Relaxed surfaces of Mg2Ti3O8 (P-1)

Miller indices refer to the conventional cell with roughly a = 6.0 Å, b = 5.0 Å, c = 5.5 Å, alpha = 62.9°, beta = 74.4°, gamma = 90.0°. A slab's termination, or an adsorbate's site, needn't be the most stable one. Unless it was free, the lattice is the bulk crystal's, which may come from another functional.

A (001) slab (6 Mg, 24 O and 9 Ti atoms), relaxed in r2SCAN:
39
Lattice="5.0425 0 0 0.0356 5.8583 0 0 0 27.9789" pbc="T T F"
Mg 2.562 1.225 8.028
O 0.679 1.141 8.177
O 3.453 5.409 8.266
O 3.576 2.758 8.366
O 0.984 4.031 8.363
Ti 0.071 5.506 9.041
Ti 0.02 2.502 9.5
Ti 2.568 4.053 9.471
O 1.778 2.559 10.317
O 4.409 1.015 10.443
O 4.325 4.093 10.409
O 1.674 5.442 10.427
Mg 2.589 1.112 11.439
Mg 0.212 5.291 11.943
O 3.388 5.379 12.848
O 3.537 2.283 12.944
O 1.141 0.96 12.968
O 1.03 3.735 12.951
Ti 2.724 3.861 13.664
Ti 0.176 2.318 13.989
Ti 2.671 0.774 14.315
O 4.365 0.9 15.028
O 1.859 2.352 15.035
O 4.255 3.675 15.01
O 2.043 5.115 15.131
Mg 0.177 5.203 16.036
Mg 2.807 3.523 16.54
O 0.986 3.621 17.536
O 1.07 0.542 17.57
O 3.757 5.052 17.552
O 3.617 2.076 17.662
Ti 2.827 0.582 18.508
Ti 0.332 2.133 18.479
Ti 0.317 4.987 18.938
O 4.411 0.604 19.616
O 1.82 1.877 19.613
O 1.978 5.084 19.713
O 4.717 3.494 19.802
Mg 2.833 3.41 19.951

A (110) slab (8 Mg, 32 O and 12 Ti atoms), relaxed in r2SCAN:
52
Lattice="5.5784 0 0 -0.5001 7.7368 0 0 0 26.6442" pbc="T T F"
O 0.123 0.363 7.391
O 2.885 1.195 7.689
Ti 1.233 7.456 7.825
O 2.696 6.103 7.962
Mg 4.863 1.988 8.184
O 0.235 5.712 8.256
O 0.983 2.94 8.668
Ti 1.661 4.749 8.739
Mg 4.273 6.887 8.885
O 3.532 3.541 9.018
Ti 2.364 1.893 9.392
O 1.554 0.207 9.641
O 4.256 0.977 9.849
O 1.84 5.035 10.522
O 4.565 5.87 10.738
Ti 3.834 4.162 10.786
O 2.615 2.487 11.245
Mg 1.059 6.781 11.334
O 5.169 3.109 11.379
Ti 4.196 1.352 11.701
O 2.786 7.474 12.092
O 0.259 0.408 12.206
Mg 1.248 3.895 12.222
O 3.253 4.682 12.723
Ti 4.131 6.297 12.671
O 0.39 5.608 12.975
O 4.245 1.811 13.669
O 1.382 2.737 13.921
Ti 0.504 1.122 13.973
Mg 3.387 3.523 14.423
O 4.376 7.01 14.439
O 1.348 7.681 14.552
Ti 0.438 6.066 14.943
Mg 3.576 0.637 15.31
O 5.044 4.309 15.265
O 2.02 4.932 15.399
O 0.07 1.548 15.906
Ti 0.801 3.257 15.858
O 2.795 2.384 16.122
O 0.378 6.442 16.795
O 3.081 7.211 17.003
Ti 2.271 5.526 17.252
O 1.103 3.877 17.626
Mg 0.361 0.532 17.76
Ti 2.973 2.669 17.905
O 3.652 4.478 17.976
O 4.399 1.707 18.388
Mg -0.228 5.431 18.46
O 1.938 1.316 18.683
Ti 2.902 7.699 18.819
O 1.75 6.223 18.955
O 4.512 7.055 19.253

A (10-1) slab (8 Mg, 32 O and 12 Ti atoms), relaxed in r2SCAN:
52
Lattice="5.0425 0 0 2.4865 8.9143 0 0 0 26.9506" pbc="T T F"
O 6.165 4.32 7.319
O 3.45 5.71 7.901
O 1.828 1.694 8.425
Ti 2.357 3.422 8.354
Ti 5.072 5.079 8.594
O 4.174 3.272 8.725
O 5.894 6.861 8.68
Mg 5.007 8.681 9.014
Ti 2.601 6.447 9.329
Mg 5.089 1.657 9.367
O 3.169 8.239 9.497
O 1.672 4.478 9.761
O 3.668 0.559 10.387
O 4.049 5.629 10.4
O 0.992 1.677 11.127
O 6.9 6.819 11.334
Ti 2.527 8.496 11.393
Mg 2.636 4.687 11.637
O 3.486 2.856 11.805
Mg 5.034 6.379 12.038
O 4.284 8.27 12.032
Ti 2.614 1.095 12.108
Ti 5.139 2.589 12.519
O 5.826 4.315 12.549
O 4.325 0.593 12.886
O 3.593 5.516 13.332
O 1.697 1.722 13.618
O 6.008 6.646 14.064
O 4.507 2.923 14.401
Ti 5.194 4.649 14.432
Ti 2.677 6.143 14.842
Mg 0.256 0.86 14.912
O 3.492 7.882 14.919
O 1.805 4.382 15.146
Mg 2.654 2.552 15.314
O 3.432 0.42 15.616
Ti 5.25 7.657 15.558
O 4.298 5.562 15.824
O 1.242 1.61 16.551
O 6.665 6.68 16.564
O 3.619 2.76 17.189
O 4.608 7.914 17.454
Ti 2.689 0.791 17.622
Mg 5.244 5.582 17.584
Mg 2.769 7.472 17.937
O 1.116 3.967 18.225
O 4.439 0.377 18.271
Ti 5.261 2.16 18.356
O 3.462 5.545 18.526
Ti 2.933 3.817 18.596
O 1.841 1.528 19.049
O 4.168 2.918 19.632
